Relaxed surfaces of HgZn3Te4 (P-43m)

Miller indices refer to the conventional cell with roughly a = 6.2 Å. A slab's termination, or an adsorbate's site, needn't be the most stable one. Unless it was free, the lattice is the bulk crystal's, which may come from another functional.

A (100) slab (3 Hg, 12 Te and 9 Zn atoms), relaxed in r2SCAN+rVV10 with the first 14 atoms held:
24
Lattice="6.1913 0 0 0 6.1913 0 0 0 32.834" pbc="T T F"
Te 4.579 1.613 11.709
Te 1.613 4.579 11.709
Hg 0 0 13.321
Zn 3.096 3.096 13.321
Te 1.613 1.613 14.934
Te 4.579 4.579 14.934
Zn 3.096 0 16.417
Zn 0 3.096 16.417
Te 4.579 1.613 17.9
Te 1.613 4.579 17.9
Hg 0 0 19.513
Zn 3.096 3.096 19.513
Te 1.613 1.613 21.125
Te 4.579 4.579 21.125
Hg 0 0 8.31
Te 1.82 1.82 8.643
Te 4.372 4.372 8.643
Zn 3.096 0 10.197
Zn 0 3.096 10.197
Zn 3.096 0 22.634
Zn 0 3.096 22.634
Te 4.828 1.363 24.188
Zn 3.096 3.096 24.218
Te 1.363 4.828 24.188

A (320) slab (6 Hg, 24 Te and 18 Zn atoms), relaxed in r2SCAN+rVV10 with the first 22 atoms held:
48
Lattice="6.1913 0 0 0 22.3231 0 0 0 26.2802" pbc="T T F"
Te 4.579 19.408 11.012
Te 1.613 8.139 11.083
Zn 3.096 10.303 11.423
Zn 0 21.465 11.423
Te 4.579 1.198 11.834
Te 1.613 12.467 11.763
Hg 0 3.434 12.281
Zn 3.096 14.596 12.281
Te 4.579 5.67 12.729
Te 1.613 16.724 12.8
Zn 0 7.727 13.14
Zn 3.096 18.889 13.14
Te 1.613 21.053 13.48
Te 4.579 9.784 13.551
Zn 3.096 0.859 13.999
Hg 0 12.02 13.999
Te 4.579 14.256 14.446
Te 1.613 2.987 14.518
Zn 3.096 5.151 14.857
Zn 0 16.313 14.857
Te 1.613 7.316 15.197
Te 4.579 18.37 15.269
Te 4.276 2.319 7.441
Hg 6.13 0.61 8.174
Te 4.364 6.391 8.232
Zn 5.644 4.222 8.613
Te 4.352 10.862 9.16
Hg 5.718 8.506 9.355
Te 1.792 21.553 9.403
Zn 3.01 1.574 9.711
Te 1.597 3.843 10.017
Te 4.346 14.875 9.959
Zn 5.691 12.718 10.307
Zn 3.128 6.016 10.527
Hg 5.715 16.947 11.021
Zn 2.635 9.641 15.221
Hg 0.148 20.527 15.818
Zn 2.576 13.865 16.037
Te 4.609 0.487 16.12
Te 1.477 11.573 16.411
Zn 6.108 2.665 16.556
Te 4.79 4.927 16.937
Zn 2.625 18.018 16.906
Te 1.297 15.828 17.117
Zn 2.6 22.277 17.667
Zn 3.052 3.439 17.843
Te 1.566 19.999 18.192
Te 1.308 1.949 18.76

A (310) slab (9 Hg, 36 Te and 27 Zn atoms), relaxed in r2SCAN+rVV10 with the first 24 atoms held:
72
Lattice="6.1913 0 0 0 19.5787 0 0 0 34.8176" pbc="T T F"
Te 1.613 10.809 14.88
Te 1.613 0.938 15.043
Zn 0 5.874 14.961
Hg 0 15.663 14.961
Zn 3.096 2.937 15.94
Te 4.579 7.75 15.9
Zn 3.096 12.726 15.94
Te 4.579 17.703 15.981
Te 1.613 4.936 16.838
Zn 0 0 16.919
Hg 0 9.789 16.919
Te 1.613 14.643 17.001
Te 4.579 1.876 17.857
Zn 3.096 6.853 17.898
Te 4.579 11.829 17.939
Zn 3.096 16.642 17.898
Te 1.613 18.641 18.795
Hg 0 3.916 18.877
Zn 0 13.705 18.877
Te 1.613 8.77 18.959
Te 4.579 15.581 19.815
Zn 3.096 0.979 19.856
Te 4.579 5.955 19.897
Zn 3.096 10.768 19.856
Te 4.167 2.202 8.057
Hg 6.012 0.362 8.293
Te 1.683 18.305 9.11
Zn 5.584 3.699 9.683
Te 4.348 5.914 9.874
Te 4.331 15.896 9.963
Zn 2.929 0.877 10.075
Hg 0 14.075 10.241
Te 1.515 2.972 10.968
Zn 6.117 17.573 11.046
Te 1.861 12.436 11.053
Hg 5.76 7.613 11.512
Te 4.514 10.006 11.927
Zn 3.054 4.958 11.95
Zn 3.095 14.628 12.011
Te 4.537 19.515 11.98
Zn 0.071 11.688 12.939
Te 1.59 16.658 12.913
Hg 6.124 1.962 13.088
Te 1.655 6.861 13.121
Zn 3.222 8.938 13.94
Te 4.618 13.601 13.931
Te 4.523 4.039 13.995
Zn 3.074 18.572 13.979
Te 1.548 12.702 20.795
Hg 6.175 17.645 20.843
Te 1.662 2.92 20.931
Zn 0.116 7.692 20.883
Te 4.645 9.669 21.71
Zn 3.065 14.626 21.73
Te 4.563 0.112 21.85
Zn 3.137 4.988 21.887
Zn 0.006 2.007 22.799
Te 1.441 6.728 22.928
Te 1.627 16.552 22.854
Hg 0.093 11.564 22.974
Zn 2.708 8.933 23.247
Te 4.582 13.746 23.719
Te 4.839 4.099 23.78
Zn 3.052 18.627 23.758
Zn 3.08 2.462 24.282
Zn 6.092 15.722 24.703
Te 1.34 0.805 24.819
Te 1.635 10.476 25.037
Zn 2.594 12.84 25.108
Te 4.743 17.787 25.695
Zn 2.985 16.124 26.129
Te 1.257 14.453 26.675
